Relaxed crystal structures

CsMoBr3 (C2/c), relaxed in r2SCAN+U+rVV10:
{"group": "C2/c", "cell": {"a": 7.77, "b": 12.941, "c": 6.758, "beta": 91.39}, "sites": [["Cs", "4e", 0, 0.3367, 0.25], ["Mo", "4a", 0, 0, 0], ["Br", "4e", 0, 0.8392, 0.25], ["Br", "8f", 0.2402, 0.411, 0.8017]]}

MoSiI2Br5 (P21), relaxed in r2SCAN+U+rVV10:
{"group": "P2_1", "cell": {"a": 10.378, "b": 6.614, "c": 10.355, "beta": 119.08}, "sites": [["Mo", "2a", 0.0005, 0, 0.0001], ["Br", "2a", 0.057, 0.25, 0.2183], ["I", "2a", 0.1744, 0.2514, 0.9262], ["I", "2a", 0.7583, 0.2488, 0.8194], ["Si", "2a", 0.6678, 0.3355, 0.3346], ["Br", "2a", 0.6821, 0.6664, 0.362], ["Br", "2a", 0.88, 0.2001, 0.4919], ["Br", "2a", 0.6182, 0.2571, 0.1091], ["Br", "2a", 0.4921, 0.2225, 0.3759]]}

HfMoI2Br5 (P2/c), relaxed in r2SCAN+U+rVV10:
{"group": "P2/c", "cell": {"a": 13.939, "b": 7.492, "c": 6.619, "beta": 101.36}, "sites": [["Mo", "2a", 0, 0, 0], ["Br", "2e", 0, 0.2724, 0.25], ["I", "4g", 0.1419, 0.838, 0.3088], ["Hf", "2f", 0.5, 0.6616, 0.25], ["Br", "4g", 0.6061, 0.6172, 0.9638], ["Br", "4g", 0.6201, 0.8705, 0.4447]]}

HfMoI2Br5 (Pc), relaxed in r2SCAN+U+rVV10:
{"group": "Pc", "cell": {"a": 13.483, "b": 7.518, "c": 6.623, "beta": 101.49}, "sites": [["Mo", "2a", 0, 0, 0], ["I", "2a", 0.0041, 0.3055, 0.2516], ["I", "2a", 0.8518, 0.8468, 0.19], ["Br", "2a", 0.1337, 0.8626, 0.3042], ["Hf", "2a", 0.4834, 0.6605, 0.2443], ["Br", "2a", 0.5937, 0.6169, 0.9593], ["Br", "2a", 0.3733, 0.6162, 0.5289], ["Br", "2a", 0.6073, 0.869, 0.4408], ["Br", "2a", 0.3608, 0.87, 0.048]]}

HfMoI2Br5 (Pc), relaxed in r2SCAN+U+rVV10:
{"group": "Pc", "cell": {"a": 13.337, "b": 7.443, "c": 6.631, "beta": 92.69}, "sites": [["Mo", "2a", 0, 0, 0], ["I", "2a", 0.004, 0.3086, 0.2503], ["I", "2a", 0.8525, 0.8475, 0.2361], ["Br", "2a", 0.1333, 0.8638, 0.2626], ["Hf", "2a", 0.4833, 0.1625, 0.7502], ["Br", "2a", 0.5921, 0.1177, 0.4306], ["Br", "2a", 0.3755, 0.1182, 0.071], ["Br", "2a", 0.6069, 0.3738, 0.9057], ["Br", "2a", 0.3604, 0.3738, 0.5945]]}

AlMoI2Br4 (Pmc21), relaxed in r2SCAN+U+rVV10:
{"group": "Pmc2_1", "cell": {"a": 12.091, "b": 6.802, "c": 6.532}, "sites": [["Mo", "2a", 0, 0, 0], ["Br", "2a", 0, 0.3008, 0.2499], ["I", "4c", 0.1613, 0.8211, 0.25], ["Al", "2b", 0.5, 0.1827, 0.3334], ["Br", "2b", 0.5, 0.8474, 0.2098], ["Br", "4c", 0.3409, 0.3292, 0.246]]}
